Relaxed structures: Fm-3m Cu(100) on Pnma NiGe(001)

6 cells of Cu(100) on 2 of NiGe(001), with [001] along [010]; the film is strained by −0.7% and −4.0% in the plane and +3.0% along its normal. The learned potential PET-MAD placed the film on the substrate, for up to three pairs of terminations. DFT then relaxed up to 6 Å on each side of the interface, with the rest of the substrate held and the rest of the film rigid, and the same atoms of each slab alone.

The strained slab of Fm-3m Cu(100) alone (Cu42), relaxed in r2SCAN+rVV10:
42
Lattice="3.4257 0 0 0 10.6304 0 0 0 24" pbc="T T F"
Cu 0.862 1.095 6.583
Cu 2.574 2.867 6.582
Cu 0.864 4.64 6.581
Cu 2.575 6.413 6.583
Cu 0.863 8.184 6.584
Cu 2.576 9.955 6.588
Cu 2.575 1.098 8.363
Cu 0.863 2.869 8.364
Cu 2.576 4.641 8.361
Cu 0.863 6.411 8.364
Cu 2.576 8.182 8.366
Cu 0.863 9.956 8.366
Cu 0.865 1.097 10.192
Cu 2.576 2.87 10.19
Cu 0.864 4.639 10.191
Cu 2.577 6.411 10.192
Cu 0.864 8.183 10.191
Cu 2.577 9.956 10.191
Cu 2.579 1.097 12.003
Cu 0.866 2.869 12.003
Cu 2.579 4.641 12.003
Cu 0.866 6.412 12.003
Cu 2.579 8.184 12.003
Cu 0.866 9.956 12.003
Cu 0.865 1.099 13.815
Cu 2.578 2.87 13.815
Cu 0.865 4.642 13.815
Cu 2.578 6.414 13.815
Cu 0.865 8.185 13.815
Cu 2.578 9.957 13.815
Cu 2.576 1.096 15.642
Cu 0.864 2.867 15.642
Cu 2.576 4.639 15.642
Cu 0.864 6.411 15.642
Cu 2.576 8.182 15.642
Cu 0.864 9.954 15.642
Cu 0.864 1.095 17.419
Cu 2.576 2.867 17.419
Cu 0.864 4.638 17.419
Cu 2.576 6.41 17.419
Cu 0.864 8.182 17.419
Cu 2.576 9.954 17.419
